Relaxed crystal structures

Cr2Bi3 (Immm), relaxed in r2SCAN+rVV10:
{"group": "Immm", "cell": {"a": 3.264, "b": 3.402, "c": 22.608}, "sites": [["Cr", "4i", 0, 0, 0.222], ["Bi", "2b", 0, 0.5, 0.5], ["Bi", "4i", 0, 0, 0.3609]]}

Cr2Bi3 (Pm), relaxed in r2SCAN+rVV10:
{"group": "Pm", "cell": {"a": 5.106, "b": 4.297, "c": 96.291, "beta": 91.58}, "sites": [["Cr", "1a", 0, 0, 0], ["Cr", "1a", 0.4976, 0, -0.0002], ["Cr", "1b", 0.8344, 0.5, 0.0115], ["Cr", "1b", 0.3373, 0.5, 0.0124], ["Cr", "1a", 0.6725, 0, 0.0244], ["Cr", "1a", 0.1724, 0, 0.0245], ["Cr", "1b", 0.5105, 0.5, 0.0369], ["Cr", "1b", 0.0086, 0.5, 0.0368], ["Cr", "1a", 0.3484, 0, 0.0494], ["Cr", "1a", 0.8482, 0, 0.0494], ["Cr", "1b", 0.1869, 0.5, 0.0618], ["Cr", "1b", 0.6868, 0.5, 0.0619], ["Cr", "1a", 0.0254, 0, 0.0743], ["Cr", "1a", 0.5253, 0, 0.0743], ["Cr", "1b", 0.8639, 0.5, 0.0868], ["Cr", "1b", 0.3638, 0.5, 0.0868], ["Cr", "1a", 0.7024, 0, 0.0993], ["Cr", "1a", 0.2023, 0, 0.0993], ["Cr", "1b", 0.5409, 0.5, 0.1117], ["Cr", "1b", 0.0409, 0.5, 0.1117], ["Cr", "1a", 0.3793, 0, 0.1242], ["Cr", "1a", 0.8793, 0, 0.1242], ["Cr", "1b", 0.218, 0.5, 0.1367], ["Cr", "1b", 0.7178, 0.5, 0.1367], ["Cr", "1a", 0.0572, 0, 0.1492], ["Cr", "1a", 0.5557, 0, 0.1491], ["Cr", "1b", 0.8942, 0.5, 0.1615], ["Cr", "1b", 0.3938, 0.5, 0.1616], ["Cr", "1a", 0.7295, 0, 0.1737], ["Cr", "1a", 0.2316, 0, 0.1745], ["Cr", "1b", 0.5679, 0.5, 0.1861], ["Cr", "1b", 0.0662, 0.5, 0.1862], ["Bi", "1a", -0.1615, 0, 0.2026], ["Bi", "1b", 0.3408, 0.5, 0.2125], ["Bi", "1a", 0.2562, 0, 0.2401], ["Bi", "1b", 0.8353, 0.5, 0.2419], ["Bi", "1a", 0.3731, 0, 0.2738], ["Bi", "1b", 0.7905, 0.5, 0.2738], ["Bi", "1a", 0.3333, 0, 0.3071], ["Bi", "1b", 0.9216, 0.5, 0.3085], ["Bi", "1a", 0.4639, 0, 0.3414], ["Bi", "1b", 0.879, 0.5, 0.3411], ["Bi", "1a", 0.4207, 0, 0.3743], ["Bi", "1b", 1.0078, 0.5, 0.3754], ["Bi", "1a", 0.5486, 0, 0.4087], ["Bi", "1b", -0.0376, 0.5, 0.4082], ["Bi", "1a", 0.5027, 0, 0.4415], ["Bi", "1b", 0.0892, 0.5, 0.4424], ["Bi", "1a", 0.629, 0, 0.4759], ["Bi", "1b", 0.0424, 0.5, 0.4753], ["Bi", "1a", 0.5812, 0, 0.5087], ["Bi", "1b", 0.1677, 0.5, 0.5095], ["Bi", "1a", 0.7062, 0, 0.543], ["Bi", "1b", 0.1196, 0.5, 0.5424], ["Bi", "1a", 0.6572, 0, 0.5759], ["Bi", "1b", 0.2438, 0.5, 0.5766], ["Bi", "1a", 0.7806, 0, 0.61], ["Bi", "1b", 0.194, 0.5, 0.6095], ["Bi", "1a", 0.7298, 0, 0.643], ["Bi", "1b", 0.3166, 0.5, 0.6437], ["Bi", "1a", 0.8518, 0, 0.6771], ["Bi", "1b", 0.2653, 0.5, 0.6766], ["Bi", "1a", 0.7988, 0, 0.7101], ["Bi", "1b", 0.3857, 0.5, 0.7107], ["Bi", "1a", 0.9191, 0, 0.7441], ["Bi", "1b", 0.3326, 0.5, 0.7438], ["Bi", "1a", -0.1359, 0, 0.7771], ["Bi", "1b", 0.4509, 0.5, 0.7778], ["Bi", "1a", 0.9818, 0, 0.811], ["Bi", "1b", 0.395, 0.5, 0.8109], ["Bi", "1a", -0.0764, 0, 0.8441], ["Bi", "1b", 0.5094, 0.5, 0.845], ["Bi", "1a", 0.0385, 0, 0.8776], ["Bi", "1b", 0.4509, 0.5, 0.8781], ["Bi", "1a", -0.0287, 0, 0.9112], ["Bi", "1b", 0.5557, 0.5, 0.9126], ["Bi", "1a", 0.08, 0, 0.9437], ["Bi", "1b", 0.4996, 0.5, 0.9454], ["Bi", "1b", 0.2122, 0.5, 0.9833], ["Bi", "1a", 0.7356, 1, 0.9735]]}

Cr2Bi3 (P-3m1), relaxed in r2SCAN+rVV10:
{"group": "P-3m1", "cell": {"a": 4.342, "c": 130.186}, "sites": [["Cr", "2d", "1/3", "2/3", 0.0032], ["Cr", "2c", 0, 0, 0.0097], ["Cr", "2d", "2/3", "1/3", 0.0162], ["Cr", "2d", "1/3", "2/3", 0.0227], ["Cr", "2c", 0, 0, 0.0291], ["Cr", "2d", "2/3", "1/3", 0.0356], ["Cr", "2d", "1/3", "2/3", 0.0421], ["Cr", "2c", 0, 0, 0.0485], ["Cr", "2d", "2/3", "1/3", 0.055], ["Cr", "2d", "1/3", "2/3", 0.0615], ["Cr", "2c", 0, 0, 0.0679], ["Cr", "2d", "2/3", "1/3", 0.0745], ["Cr", "2d", "1/3", "2/3", 0.0809], ["Cr", "2c", 0, 0, 0.087], ["Cr", "2d", "2/3", "1/3", 0.0946], ["Cr", "2d", "1/3", "2/3", 0.0993], ["Bi", "2c", 0, 0, 0.1095], ["Bi", "2d", "1/3", "2/3", 0.1303], ["Bi", "2d", "2/3", "1/3", 0.1435], ["Bi", "2d", "1/3", "2/3", 0.1645], ["Bi", "2c", 0, 0, 0.1776], ["Bi", "2d", "2/3", "1/3", 0.1976], ["Bi", "2d", "1/3", "2/3", 0.2106], ["Bi", "2c", 0, 0, 0.2305], ["Bi", "2d", "2/3", "1/3", 0.2435], ["Bi", "2d", "1/3", "2/3", 0.2634], ["Bi", "2c", 0, 0, 0.2764], ["Bi", "2d", "2/3", "1/3", 0.2963], ["Bi", "2d", "1/3", "2/3", 0.3093], ["Bi", "2c", 0, 0, 0.3291], ["Bi", "2d", "2/3", "1/3", 0.3421], ["Bi", "2d", "1/3", "2/3", 0.362], ["Bi", "2c", 0, 0, 0.375], ["Bi", "2d", "2/3", "1/3", 0.3949], ["Bi", "2d", "1/3", "2/3", 0.4079], ["Bi", "2c", 0, 0, 0.4278], ["Bi", "2d", "2/3", "1/3", 0.4408], ["Bi", "2d", "1/3", "2/3", 0.4606], ["Bi", "2c", 0, 0, 0.4736], ["Bi", "2d", "2/3", "1/3", 0.4935]]}

Cr2Bi3 (P21/c), relaxed in r2SCAN+rVV10:
{"group": "P2_1/c", "cell": {"a": 58.169, "b": 4.292, "c": 8.379, "beta": 90.02}, "sites": [["Cr", "4e", 0, 0.2499, 0.375], ["Cr", "4e", 0.0253, 0.25, 0.125], ["Cr", "4e", 0.0253, 0.7499, 0.375], ["Cr", "4e", 0.0506, 0.7499, 0.125], ["Cr", "4e", 0.051, 0.2498, 0.3751], ["Cr", "4e", 0.0755, 0.2497, 0.1251], ["Cr", "4e", 0.0756, 0.7497, 0.375], ["Cr", "4e", 0.102, 0.7513, 0.6251], ["Bi", "4e", 0.1102, 0.25, 0.8742], ["Bi", "4e", 0.1523, 0.7371, 0.1159], ["Bi", "4e", 0.1729, 0.2301, 0.3441], ["Bi", "4e", 0.2166, 0.4802, 0.6292], ["Bi", "4e", 0.2452, -0.015, 0.7887], ["Bi", "4e", 0.2838, 0.4971, 0.0198], ["Bi", "4e", 0.3127, -0.0031, 0.1739], ["Bi", "4e", 0.351, -0.0005, 0.9051], ["Bi", "4e", 0.38, 0.4996, 0.0582], ["Bi", "4e", 0.4183, -0.0005, 0.2897], ["Bi", "4e", 0.4473, 0.4994, 0.4423], ["Bi", "4e", 0.4855, -0.0003, 0.6737]]}
